Relaxed structures: PbW on amorphous HfO2

The learned potential PET-MAD made the oxide and the electrode by melting and quenching. DFT then relaxed the atoms toward forces of 0.1 eV/Å.

A periodic stack of oxide and electrode (Hf42O84Pb27W26), relaxed in r2SCAN:
179
Lattice="10.5 0 0 0 10.5 0 0 0 27.7892" pbc="T T T"
O 8.694 3.273 0.082
Hf 5.296 0.396 0.18
Hf 2.065 0.443 0.34
O 1.06 2.334 0.842
O 6.528 9.334 0.783
Hf 6.59 7.153 0.863
O 10.354 7.865 1.095
O 5.323 5.716 1.397
O 3.788 10.1 1.363
O 3.055 4.544 1.545
O 0.298 4.824 1.534
O 8.702 0.872 1.556
O 3.121 7.15 1.68
Hf 9.963 9.725 1.948
O 1.47 9.921 2.011
O 5.808 1.204 2.063
O 8.135 6.5 2.188
Hf 1.614 3.446 2.489
Hf 10.117 6.394 2.503
O 6.044 7.799 2.781
Hf 6.574 9.775 2.842
Hf 3.002 8.881 2.878
Hf 4.061 5.666 2.984
O 8.442 8.875 2.953
O 2.58 1.806 3.288
Hf 8.741 1.967 3.353
Hf 4.569 1.79 3.54
O 4.864 3.816 3.629
O 0.865 7.674 3.561
O 10.108 0.316 3.688
O 10.48 3.073 3.66
O 4.744 10.18 3.939
O 2.264 4.821 3.999
O 7.606 3.433 4.093
O 7.468 0.639 4.174
Hf 7.644 7.17 4.159
O 3.759 7.356 4.174
O 9.24 5.75 4.321
O 2.109 9.722 4.65
O 6.046 6.069 4.942
Hf 1.05 1.06 5.001
O 6.846 8.913 4.969
O 5.282 1.897 5.447
Hf 5.996 3.981 5.43
O 9.304 8.174 5.425
O 9.459 1.858 5.519
Hf 9.23 4.018 5.519
Hf 0.872 8.266 5.464
Hf 8.735 10.172 5.584
O 2.072 2.5 5.915
Hf 5.676 10.267 5.918
Hf 2.164 4.46 5.952
Hf 4.233 7.009 6.044
O 4.184 4.895 6.314
O 2.214 6.891 6.281
O 0.242 10.146 6.257
O 0.304 4.65 6.512
O 7.589 4.228 6.572
O 4.651 8.805 6.734
O 7.353 0.039 6.915
Pb 6.87 1.768 9.409
Pb 10.248 6.867 9.369
Pb 9.132 9.697 9.726
Pb 1.622 0.997 9.949
Pb 4.068 2.892 9.859
Pb 4.489 6.005 9.871
Pb 2.467 8.541 9.878
Pb 7.572 5.703 10.056
Pb 5.742 9.199 10.424
Pb 9.595 2.899 10.729
Pb 1.555 5.045 11.224
W 6.752 3.463 11.943
W 7.841 0.608 12.024
W 0.028 0.049 12.227
W 5.193 1.312 12.237
W 8.327 8.074 12.23
W 0.431 7.881 12.251
W 3.479 7.271 12.436
W 4.353 4.3 12.508
W 6.06 6.471 12.516
W 3.014 9.932 12.513
W 2.773 2.063 12.705
W 8.762 5.229 12.922
W 6.144 9.436 13.441
W 8.93 2.28 13.659
W 1.651 6.348 14.07
Pb 0.951 3.703 14.232
W 8.874 9.623 14.163
W 0.923 0.906 14.378
W 6.507 1.523 14.387
W 6.612 4.276 14.364
W 1.434 8.882 14.38
W 6.965 6.965 14.73
W 4.277 8.125 14.677
W 3.897 0.168 14.821
W 9.655 7.161 14.774
W 3.984 2.677 14.887
W 8.955 4.708 15.341
Pb 4.244 5.489 15.459
Pb 9.011 1.434 16.47
Pb 6.693 9.395 16.517
Pb 0.963 5.923 16.973
Pb 6.618 3.378 17.061
Pb 1.889 1.423 17.15
Pb 3.036 8.939 17.193
Pb 10.24 9.172 17.156
Pb 8.318 6.707 17.568
Pb 4.896 0.996 17.816
Pb 3.387 4.01 18.172
Pb 10.123 3.599 18.447
Pb 5.01 6.886 19.147
Pb 1.787 7.336 19.482
Pb 7.27 4.622 19.721
O 5.85 2.176 20.371
O 8.391 0.308 20.861
Hf 4.254 2.986 21.256
O 0.108 5.538 21.343
O 5.772 9.409 21.301
Hf 6.555 0.682 21.494
O 7.636 6.961 21.498
O 2.446 2.144 21.585
O 2.952 4.657 21.559
O 4.891 6.878 21.567
Hf 1.084 3.827 21.705
Hf 9.959 0.305 21.982
O 1.399 10.113 22.133
O 10.287 2.284 22.178
O 4.692 1.277 22.529
O 5.31 4.224 22.527
Hf 9.197 6.327 22.475
Hf 6.277 7.991 22.562
O 9.782 8.674 22.639
Hf 3.956 5.837 22.959
Hf 2.898 0.708 23.077
O 7.196 1.803 23.104
O 8.631 4.443 23.128
O 2.197 6.701 23.402
Hf 1.236 8.451 23.392
Hf 6.843 3.689 23.656
O 0.969 3.944 23.685
O 6.992 9.764 23.676
O 9.559 0.572 23.894
O 3.006 9.363 24.033
O 7.901 7.293 24.104
O 4.919 7.385 24.145
O 10.358 6.617 24.21
Hf 9.861 2.686 24.291
O 2.596 1.79 24.635
O 3.405 4.707 24.613
Hf 8.852 9.122 24.606
Hf 6.621 0.866 24.968
Hf 1.423 5.477 25.038
O 5.482 2.661 25.055
O 0.442 9.045 25.075
O 7 4.956 25.201
O 8.009 2.568 25.303
O 9.889 4.406 25.546
Hf 8.711 6.163 25.699
Hf 4.008 8.436 25.675
Hf 3.613 3.045 25.823
O 5.185 10.132 25.979
O 8.114 10.459 25.99
O 10.477 2.081 26.212
O 2.534 6.952 26.233
O 9.032 8.05 26.368
O 2.084 4.249 26.71
Hf 6.856 3.825 26.849
O 0.204 6.136 26.837
O 2.371 9.382 26.918
Hf 0.584 8.178 26.97
O 4.866 4.272 27.083
O 6.683 1.683 27.224
O 4.988 7.354 27.177
Hf 8.925 1.272 27.292
O 3.632 1.583 27.393
Hf 0.131 3.916 27.443
O 7.598 5.772 27.423
O 10.453 10.263 27.736
Hf 3.671 5.817 27.773

A periodic stack of oxide and electrode (Hf42O84Pb27W26), relaxed in r2SCAN:
179
Lattice="10.5 0 0 0 10.5 0 0 0 27.4865" pbc="T T T"
O 0.979 0.363 0.149
O 4.97 0.573 0.117
O 6.922 8.369 0.099
O 9.623 7.361 0.258
Hf 7.816 10.134 0.4
O 7.458 1.604 0.799
Hf 2.799 6.915 0.837
O 1.429 5.16 0.893
O 4.054 8.573 1.006
O 5.001 2.869 1.319
O 2.858 0.684 1.645
O 4.52 6.079 1.716
O 10.006 2.815 1.793
O 7.434 6.619 1.753
Hf 5.78 7.851 1.803
O 9.254 9.737 1.804
O 1.515 7.76 1.989
Hf 0.756 0.961 2.111
Hf 4.777 0.947 2.163
O 6.494 9.787 2.179
O 6.998 4.221 2.304
Hf 10.1 7.712 2.271
Hf 8.112 2.595 2.634
Hf 0.735 4.299 2.666
Hf 4.841 4.317 2.723
O 9.705 5.714 2.664
O 1.468 2.444 3.281
O 2.81 4.673 3.326
O 1.047 10.218 3.635
O 9.314 1.101 3.69
O 6.675 1.349 3.652
O 4.25 2.414 3.677
Hf 7.74 5.8 3.651
O 6.053 7.416 3.802
O 8.677 8.024 3.78
Hf 7.973 9.988 3.84
O 4.172 10.315 3.79
O 8.578 3.836 4.215
O 0.673 7.404 4.253
O 5.846 4.836 4.433
O 0.774 4.461 4.831
Hf 2.732 3.027 4.881
O 3.315 7.667 5.014
Hf 2.517 9.585 4.961
Hf 5.224 0.844 5.204
Hf 1.95 6.085 5.347
O 6.537 9.737 5.283
Hf 0.053 0.728 5.393
O 8.729 6.148 5.504
Hf 5.252 8.068 5.537
O 2.154 1.208 5.551
O 9.107 9.805 5.571
Hf 9.934 7.857 5.678
Hf 9.199 4.139 6.046
O 3.289 4.697 6.002
O 4.786 2.537 6.13
O 0.965 9.451 6.207
O 4.178 9.837 6.26
O 10.009 2.347 6.351
Hf 5.509 4.509 6.402
O 5.561 6.549 6.669
O 0.715 6.647 6.726
O 7.388 3.992 6.792
Pb 3.072 10.354 8.878
Pb 3.993 3.745 9.05
Pb 7.645 6.473 9.547
Pb 8.778 0.045 9.822
Pb 0.439 5.065 9.77
Pb 6.039 9.264 9.757
Pb 3.928 6.618 10.021
Pb 0.59 8.505 10.032
Pb 8.222 3.21 10.106
Pb 0.99 1.793 10.298
Pb 5.121 1.712 11.002
W 5.948 4.673 11.527
W 2.723 4.11 11.639
Pb 3.265 9.273 11.961
W 6.227 7.388 12.075
W 8.896 8.251 12.066
W 1.111 6.639 12.265
W 8.401 5.445 12.377
W 0.015 3.584 12.528
W 9.5 0.979 12.613
W 7.017 10.049 12.568
W 2.383 1.677 12.894
W 4.009 6.182 13.007
W 7.222 2.683 13.078
W 0.514 9.417 13.384
W 4.49 3.534 13.504
W 4.979 0.837 13.878
W 1.825 4.483 14.131
W 6.545 5.53 14.178
W 10.088 6.193 14.165
W 2.244 7.448 14.348
W 5.219 8.489 14.265
W 7.914 7.946 14.37
W 9.091 3.453 14.609
W 0.61 1.629 14.745
W 2.661 10.257 14.849
Pb 8.034 0.461 15.136
W 6.133 3.046 15.411
W 3.048 2.431 15.481
Pb 4.078 5.456 16.025
Pb 0.025 8.484 16.088
Pb 8.334 5.652 16.511
Pb 5.074 0.4 16.858
Pb 0.834 4.052 16.853
Pb 6.324 7.883 17.063
Pb 3.217 8.345 17.214
Pb 8.307 2.471 17.616
Pb 1.595 0.922 17.669
Pb 4.305 2.994 18.139
Pb 8.379 9.777 18.211
Pb 9.946 5.695 19.09
Pb 0.649 8.606 19.102
Pb 6.535 5.072 19.16
O 7.322 9.771 20.66
O 9.278 2.29 20.781
O 2.196 2.096 20.879
Hf 4.012 1.432 21.124
O 6.008 2.014 21.183
O 5.105 7.38 21.286
O 4.268 10.064 21.387
Hf 7.801 1.043 21.474
O 0.908 10.264 21.519
O 5.354 4.515 21.57
Hf 8.867 4.227 21.682
O 7.859 5.965 21.73
O 2.487 5.606 21.789
Hf 0.541 1.748 21.859
Hf 5.893 9.072 21.853
O 0.291 4.023 22.011
Hf 4.279 5.983 22.367
O 10.143 7.222 22.389
O 9.339 0.582 22.827
O 7.831 2.949 22.873
Hf 5.763 3.219 22.971
Hf 0.968 5.696 23.012
Hf 0.43 9.053 22.954
O 6.736 0.227 23.059
O 4.093 1.951 23.07
O 2.041 7.775 23.226
Hf 8.332 6.91 23.407
O 6.588 8.077 23.585
O 1.235 1.79 23.769
O 4.155 4.284 23.847
O 9.255 5.055 23.753
O 9.151 8.826 24.076
O 6.576 4.853 24.246
O 4.412 6.794 24.35
Hf 8.087 0.485 24.542
O 1.717 4.535 24.474
Hf 2.846 2.744 24.606
O 0.962 9.574 24.89
O 6.746 2.173 25.091
Hf 8.207 3.776 25.068
Hf 2.681 7.703 25.125
O 9.318 2.054 25.2
O 0.639 6.729 25.183
Hf 4.961 5.109 25.576
O 8.201 7.141 25.574
Hf 6.006 8.301 25.564
O 4.135 9.02 25.728
O 2.745 0.97 25.762
Hf 0.587 1.068 25.772
O 6.849 10.104 25.869
Hf 10.051 8.292 25.966
O 4.273 3.264 26.147
O 1.236 2.949 26.305
Hf 0.92 4.882 26.397
O 3.005 5.993 26.407
O 9.308 10.225 26.369
O 9.363 4.792 26.526
O 5.853 6.548 26.645
O 6.851 4.224 26.739
O 1.901 8.347 26.948
Hf 5.853 2.317 26.988
Hf 7.855 6.12 27.312
Hf 3.035 10.179 27.292

A periodic stack of oxide and electrode (Hf42O84Pb27W26), relaxed in r2SCAN:
179
Lattice="10.5 0 0 0 10.5 0 0 0 27.4157" pbc="T T T"
O 1.042 1.336 0.039
Hf 2.752 0.217 0.085
Hf 8.53 7.46 0.105
O 6.376 1.396 0.205
Hf 1.05 4.964 0.21
Hf 5.991 10.014 0.843
O 9.96 6.331 0.981
O 9.664 9.078 1.019
O 8.077 3.1 1.05
O 2.055 6.605 1.11
O 7.383 6.038 1.198
Hf 10.158 1.825 1.392
O 10.401 3.832 1.441
O 4.58 6.506 1.39
O 2.701 4.187 1.522
O 7.323 8.47 1.466
Hf 0.911 8.235 1.64
O 4.096 0.702 1.659
O 5.016 3.334 1.662
O 1.956 9.927 1.876
Hf 6.59 2.188 2.221
Hf 8.655 4.816 2.157
O 5.079 8.922 2.349
O 7.175 0.291 2.408
O 1.394 1.943 2.495
Hf 6.179 7.116 2.536
Hf 8.679 9.411 2.823
Hf 3.139 5.961 2.937
Hf 3.355 2.626 2.956
O 9.777 0.673 3.057
O 2.474 7.977 3.291
Hf 3.542 9.769 3.252
O 10.322 8.247 3.358
O 7.948 3.064 3.498
O 7.016 5.524 3.633
O 9.607 5.478 3.737
O 5.238 1.883 3.755
O 4.019 4.314 4.04
O 7.654 8.085 3.957
O 4.718 6.822 4.114
O 3.007 0.971 4.219
O 1.674 5.813 4.335
Hf 0.88 1.216 4.363
O 1.85 3.186 4.628
Hf 1.159 7.882 5.026
Hf 5.705 5.021 5.144
Hf 8.393 6.552 5.122
O 4.673 9.585 5.117
O 1.002 9.891 5.104
Hf 0.215 4.531 5.3
O 10.077 2.437 5.371
Hf 8.042 2.628 5.468
O 7.131 0.867 5.642
Hf 5.149 1.106 5.585
O 6.138 3.27 5.864
O 8.647 4.598 5.925
O 10.197 6.833 5.931
O 6.56 6.649 6.073
Hf 4.637 7.742 6.072
Hf 3.041 3.901 6.151
O 2.736 7.845 6.228
O 4.228 5.516 6.421
O 3.82 2.182 6.649
O 1.344 4.444 6.91
Pb 8.531 8.857 8.325
Pb 7.631 1.729 8.688
Pb 5.438 10.012 8.764
Pb 1.208 8.885 9.078
Pb 10.462 5.741 9.278
Pb 4.181 7.086 9.251
Pb 7.236 6.168 9.443
Pb 2.597 1.343 10.087
Pb 2.852 4.562 10.321
Pb 9.633 2.463 10.851
W 8.127 10.24 10.854
Pb 6.407 3.581 11.026
W 9.289 7.707 11.203
W 3.584 9.184 11.231
W 6.363 8.496 11.337
W 5.368 0.681 11.512
W 1.81 7.179 11.469
Pb 0.432 10.076 12.136
W 0.134 5.377 12.294
W 4.65 6.821 12.31
W 7.569 6.045 12.504
W 4.049 3.016 12.655
W 7.474 1.202 12.988
W 3.048 0.498 13.079
W 8.267 8.933 13.241
W 2.808 5.375 13.293
Pb 1.153 2.82 13.441
W 8.696 3.752 13.402
W 0.159 7.443 13.636
W 5.246 9.33 13.651
W 2.677 8.404 13.784
W 5.79 4.595 13.915
W 5.294 1.625 14.363
W 6.588 7.33 14.602
W 8.901 5.934 14.888
W 4.075 6.663 15.195
W 7.102 10.301 15.232
W 7.379 2.898 15.35
Pb 3.411 3.7 15.632
W 8.857 8.348 15.71
Pb 2.321 10.472 15.944
Pb 9.6 0.819 16.322
Pb 1.179 7.219 16.309
Pb 10.124 4.021 16.624
Pb 6.434 5.326 16.936
Pb 5.359 8.707 16.909
Pb 5.447 1.455 17.399
Pb 1.935 2.398 17.974
Pb 3.116 5.593 18.134
Pb 9.079 6.779 18.127
Pb 8.021 2.707 18.522
Pb 7.825 9.841 18.502
Pb 2.827 8.619 18.707
O 0.972 7.347 20.737
O 4.309 4.942 20.914
O 3.94 8.55 20.952
O 0.851 0.287 21.141
O 1.115 3.623 21.103
O 6.49 6.91 21.222
O 9.294 5.434 21.413
Hf 0.778 5.5 21.626
O 9.036 9.027 21.63
O 6.588 3.355 21.761
Hf 4.419 6.73 21.808
Hf 0.512 8.91 21.81
O 6.252 0.028 21.991
Hf 0.481 1.983 22.033
Hf 7.491 5.267 22.094
Hf 7.253 8.587 22.216
O 3.666 1.58 22.282
Hf 4.589 3.572 22.342
Hf 4.105 10.012 22.342
O 9.06 1.943 22.399
O 2.619 6.113 22.685
Hf 7.125 1.672 22.893
O 2.221 9.447 23.099
O 5.433 5.413 23.242
O 5.161 8.263 23.184
O 7.878 6.967 23.386
O 0.402 5.108 23.594
O 0.208 7.845 23.586
O 1.364 2.11 23.83
O 5.495 2.453 23.903
O 3.363 3.821 24.029
O 7.917 4.585 23.992
O 7.374 9.403 24.124
O 4.559 10.491 24.322
Hf 3.456 1.761 24.484
Hf 9.542 6.387 24.549
Hf 2.199 5.428 24.594
O 10.394 0.075 24.754
O 7.734 1.369 24.851
Hf 1.354 9.001 24.943
Hf 6.427 5.483 25.054
O 2.766 7.444 25.107
Hf 5.611 8.972 25.076
O 2.305 0.291 25.478
Hf 0.377 2.034 25.63
Hf 8.657 10.114 25.567
O 5.361 7.091 25.843
O 9.568 8.242 25.833
O 0.617 6.02 25.935
O 9.46 3.357 25.998
O 8.066 6.191 26.016
O 1.636 3.591 26.19
O 6.012 4.022 26.369
Hf 7.658 2.604 26.46
O 3.321 5.383 26.498
O 3.805 1.967 26.57
O 7.046 9.274 26.625
Hf 3.544 7.337 27.027
O 4.426 9.338 26.966
O 9.074 1.034 27.055
O 1.853 8.773 27.08
Hf 4.165 3.732 27.334

A periodic stack of oxide and electrode (Hf42O84Pb27W26), relaxed in r2SCAN:
179
Lattice="10.5 0 0 0 10.5 0 0 0 27.4411" pbc="T T T"
O 9.776 0.614 0.124
Hf 6.081 4.528 0.142
O 4.989 0.49 0.287
O 9.421 8.617 0.273
Hf 3.531 2.096 0.407
Hf 3.588 7.255 0.421
O 1.587 1.569 0.736
Hf 7.765 7.364 0.78
O 9.189 3.085 1.009
O 9.527 6.264 1.218
O 7.512 10.372 1.243
O 1.858 6.591 1.364
O 5.938 2.976 1.53
O 4.368 5.788 1.65
O 3.542 8.944 1.598
O 5.962 7.9 1.712
O 7.142 5.504 1.777
O 1.056 9.683 1.832
Hf 7.723 1.897 1.87
O 3.327 3.519 1.878
Hf 5.435 9.943 1.925
Hf 9.576 9.677 2.14
O 3.747 1.038 2.4
Hf 9.334 4.66 2.364
Hf 2.483 5.271 2.739
O 8.377 8.122 2.666
O 0.702 3.969 2.819
O 9.123 0.877 3.069
O 6.247 1.085 3.186
O 8.084 3.307 3.246
Hf 5.702 6.126 3.156
Hf 2.567 10.082 3.203
Hf 4.683 2.751 3.355
O 4.723 9.627 3.87
O 3.816 6.395 4.072
O 1.473 1.015 4.173
O 5.917 4.347 4.173
O 8.919 5.617 4.206
O 10.133 9.183 4.211
O 1.277 5.948 4.339
O 3.047 3.89 4.36
Hf 1.2 2.918 4.519
Hf 8.244 7.936 4.622
O 6.296 7.35 4.677
O 2.469 8.892 4.942
Hf 9.296 0.667 5.129
O 4.592 1.868 5.121
O 9.776 2.687 5.098
O 7.722 9.786 5.079
Hf 5.912 0.449 5.216
Hf 7.743 3.663 5.193
Hf 4.441 8.184 5.439
O 7.489 1.742 5.732
Hf 2.732 5.553 5.83
Hf 10.218 5.575 5.895
Hf 0.695 8.649 5.942
O 9.467 7.494 6.121
O 1.206 4.127 6.238
O 5.196 9.617 6.495
O 10.452 10.363 6.542
O 8.588 4.678 6.63
O 1.272 6.755 6.709
O 3.97 6.817 6.729
Pb 4.761 4.255 8.133
Pb 7.548 2.812 9.21
Pb 7.844 10.198 9.225
Pb 10.293 4.222 9.448
Pb 1.618 8.534 9.448
Pb 0.312 1.012 9.478
Pb 3.516 1.829 9.508
Pb 9.182 7.355 9.636
Pb 4.676 9.425 9.614
Pb 2.624 5.366 10.267
Pb 6.058 6.874 10.515
W 5.493 3.821 10.995
W 5.755 1.114 11.458
W 8.494 0.981 11.892
W 2.788 10.379 11.852
Pb 8.237 4.699 11.974
W 8.032 8.952 12.031
W 2.582 7.704 12.149
W 0.322 9.631 12.068
Pb 0.604 2.448 12.286
W 3.481 3.021 12.322
W 0.061 7.041 12.272
W 4.925 8.744 12.804
W 4.741 5.544 12.915
W 6.347 2.926 13.34
W 2.232 5.197 13.363
W 4.373 1.021 13.774
W 6.822 10.478 13.78
W 9.391 9.548 14.195
W 8.794 1.707 14.315
Pb 7.189 7.304 14.346
W 2.541 9.668 14.304
W 1.011 7.548 14.485
Pb 9.95 4.941 14.684
W 3.894 7.256 14.683
W 3.847 3.532 14.919
W 5.955 4.762 15.219
Pb 0.964 1.624 15.486
W 5.104 9.584 15.707
W 6.316 1.955 15.801
W 3.588 1.132 16.226
W 7.627 10.05 16.188
Pb 2.18 5.444 16.399
Pb 9.719 7.977 16.709
Pb 8.012 4.28 17.101
Pb 5.368 6.933 17.239
Pb 2.413 8.771 17.233
Pb 9.158 1.394 17.66
Pb 4.556 3.629 17.902
Pb 5.71 0.685 18.4
Pb 0.32 4.154 18.51
Pb 1.994 1.402 18.637
Pb 7.415 8.553 18.823
O 8.995 1.429 20.09
O 0.413 9.152 20.627
Hf 0.037 0.517 21.067
O 8.213 4.243 21.224
O 0.855 5.702 21.285
Hf 7.949 2.356 21.542
O 5.943 2.399 21.579
O 3.214 4.149 21.578
O 6.309 9.354 21.722
Hf 0.296 7.544 21.757
O 3.546 7.763 21.795
O 5.914 5.89 21.851
O 8.81 7.524 21.97
O 8.899 0.1 22.244
O 3.524 0.65 22.158
O 10.209 2.527 22.288
Hf 4.05 5.882 22.332
Hf 4.192 2.596 22.389
Hf 7.766 5.689 22.485
Hf 4.485 9.381 22.478
Hf 0.943 4.263 22.662
O 0.879 0.397 22.973
Hf 7.732 9.044 23.046
O 9.844 5.077 23.542
O 0.99 7.942 23.505
O 7.769 1.98 23.589
O 2.277 2.826 23.722
O 2.313 5.481 23.801
O 4.753 3.965 23.881
Hf 9.71 1.232 23.968
O 7.383 7.21 23.981
O 7.308 4.569 24.127
Hf 2.394 0.865 24.207
O 4.369 6.827 24.155
O 5.881 9.233 24.216
O 3.288 9.465 24.217
O 4.665 1.393 24.356
Hf 2.471 7.605 24.716
O 8.81 9.981 24.712
Hf 6.365 2.769 24.841
O 9.696 2.871 25.275
Hf 3.342 4.495 25.401
Hf 8.944 4.922 25.398
Hf 5.975 7.234 25.392
O 0.701 0.878 25.483
O 9.699 6.764 25.663
Hf 4.953 10.334 25.753
O 6.772 0.921 25.928
O 3.008 0.519 26.281
O 2.374 6.185 26.289
O 4.364 8.361 26.323
O 7.368 3.564 26.438
O 4.769 3.217 26.506
O 2.229 3.29 26.524
O 4.812 5.762 26.509
O 1.58 8.447 26.51
Hf 8.197 10.153 26.594
O 7.303 6.075 26.658
O 6.92 8.621 26.675
O 0.014 4.709 26.875
Hf 0.227 2.723 27.015
Hf 0.377 6.734 27.172
Hf 1.22 10.315 27.219

A periodic stack of oxide and electrode (Hf42O84Pb27W26), relaxed in r2SCAN:
179
Lattice="10.5 0 0 0 10.5 0 0 0 27.7522" pbc="T T T"
Hf 6.366 4.153 0.036
Hf 4.878 10.293 0.033
Hf 2.606 5.035 0.085
Hf 1.589 1.52 0.325
O 8.236 5.363 0.623
Hf 0.207 8.719 0.645
O 10.08 2.197 0.741
Hf 8.114 1.378 0.757
O 6.143 2.285 0.922
O 1.483 10.179 1.231
O 9.215 10.038 1.349
O 0.354 4.796 1.361
O 6.661 10.377 1.531
O 1.737 7.717 1.607
O 7.185 7.437 1.695
O 4.207 9.502 1.792
O 5.986 4.802 1.942
O 2.771 5.441 1.977
O 9.847 7.481 2.072
O 1.671 2.369 2.187
O 8.189 3.102 2.177
Hf 10.216 3.221 2.677
Hf 7.755 5.576 2.689
Hf 8.384 8.785 2.735
Hf 1.079 6.113 2.812
Hf 2.527 9.155 2.849
Hf 5.916 2.998 2.946
O 4.344 1.476 2.963
Hf 5.541 10.36 3.233
O 9.62 5.102 3.532
O 1.838 0.256 3.862
Hf 2.67 2.314 3.865
O 6.738 1.481 4.017
O 1.4 4.077 4.013
O 9.687 1.958 4.113
O 4.348 3.581 4.206
O 8.026 6.962 4.192
O 1.681 7.718 4.184
O 6.975 9.301 4.163
O 7.107 4.247 4.317
O 4.194 9.162 4.309
O 9.582 9.454 4.258
Hf 0.209 0.472 5.108
Hf 7.917 2.459 5.466
O 1.552 2.043 5.628
Hf 8.991 5.81 5.569
O 5.291 6.265 5.59
O 0.509 5.913 5.78
Hf 4.964 4.363 5.937
Hf 4.751 8.082 5.922
Hf 8.11 9.202 5.88
O 9.402 3.803 6.043
Hf 1.151 3.981 6.097
O 8.661 0.625 6.177
Hf 1.174 7.853 6.156
O 9.326 7.674 6.444
O 6.305 2.972 6.494
O 3.045 4.318 6.465
O 0.729 9.707 6.515
O 3.02 7.871 6.821
O 6.348 8.881 6.753
Pb 8.182 5.427 8.678
Pb 0.717 4.31 9.127
Pb 7.895 2.275 9.277
Pb 4.909 4.496 9.256
Pb 3.02 1.946 9.372
Pb 10.003 8.072 9.53
Pb 0.141 0.716 9.971
Pb 2.643 6.899 10.127
Pb 6.148 7.335 10.091
Pb 5.584 0.256 10.323
W 7.251 4.403 11.371
W 9.816 3.158 11.559
W 2.038 4.29 11.626
W 4.612 2.876 11.75
Pb 8.087 9.303 12.02
Pb 10.013 6.176 12.079
W 2.048 1.815 12.165
W 7.197 1.945 12.219
W 4.651 5.419 12.162
Pb 1.331 9.341 12.361
Pb 4.457 8.32 12.645
W 9.881 1.194 13.082
W 7.213 6.185 13.14
W 2.25 6.101 13.414
W 8.65 3.819 13.919
Pb 4.685 0.783 13.967
W 6.013 3.631 13.985
W 0.688 3.777 14.047
W 3.378 3.591 14.205
W 7.605 0.922 14.583
W 1.841 1.333 14.612
W 4.802 6.229 14.783
W 0.044 6.382 14.977
Pb 9.964 9.311 15.001
Pb 6.645 8.607 15.18
W 7.304 5.604 15.605
Pb 2.797 8.451 15.603
W 9.709 1.8 15.764
W 2.272 5.372 16.038
W 7.164 2.879 16.384
W 9.715 4.482 16.425
W 4.768 4.159 16.463
W 1.557 3.001 16.59
Pb 3.747 1.15 17.076
Pb 8.751 7.317 17.575
Pb 7.881 0.207 17.71
Pb 0.739 0.137 17.804
Pb 5.112 6.81 17.836
W 7.443 4.772 18.094
Pb 1.223 7.091 18.136
Pb 9.791 2.749 18.792
Pb 2.973 4.352 18.893
Pb 5.753 2.298 18.954
O 7.252 4.632 19.942
O 3.215 2.21 21.123
O 0.76 6.633 21.281
O 9.668 4.215 21.581
O 2.369 9.041 21.602
O 0.234 0.029 21.664
O 5.572 7.701 21.735
O 9.004 8.502 21.746
Hf 2.23 0.63 21.82
O 7.89 1.964 21.754
Hf 7.734 4.054 21.819
O 6.977 10.06 21.93
O 4.314 0.078 21.971
Hf 0.464 8.39 22.038
O 5.671 3.357 22.068
Hf 0.85 4.913 22.179
Hf 5.96 1.261 22.446
Hf 8.844 0.275 22.475
Hf 3.732 3.35 22.617
O 2.959 5.203 22.551
Hf 4.189 8.693 22.553
Hf 7.279 8.071 22.738
O 1.48 2.868 22.824
O 7.491 5.987 22.794
O 2.112 0.416 23.804
O 4.524 1.938 23.896
O 7.921 3.792 23.894
O 9.748 1.364 24.01
O 0.804 5.726 24.045
O 8.447 9.393 24.02
O 7.131 1.048 24.095
O 0.559 8.406 24.058
O 5.467 9.137 24.149
O 3.182 7.862 24.243
O 4.938 5.895 24.371
Hf 2.859 5.682 24.55
Hf 0.989 2.115 24.635
Hf 6.939 5.408 24.689
O 2.966 3.66 24.88
O 7.041 7.502 24.945
Hf 8.276 2.362 25.225
Hf 2.042 9.444 25.282
Hf 7.096 9.882 25.392
Hf 10.322 7.024 25.517
O 10.131 3.255 25.573
O 6.189 3.521 25.697
Hf 4.899 7.599 25.675
Hf 4.486 2.463 25.903
O 8.731 5.721 25.884
O 1.238 0.685 26.171
O 5.647 0.782 26.192
O 3.356 6.364 26.443
O 3.716 9.221 26.451
O 8.229 0.634 26.583
O 1.074 8.336 26.577
O 0.76 5.779 26.746
O 6.084 6.011 26.766
O 9.18 8.155 26.924
O 6.187 8.747 27.002
O 8.125 3.136 27.167
O 1.58 3.38 27.258
Hf 9.943 4.264 27.342
O 4.3 3.955 27.45
O 3.551 1.335 27.511
Hf 7.588 7.134 27.497
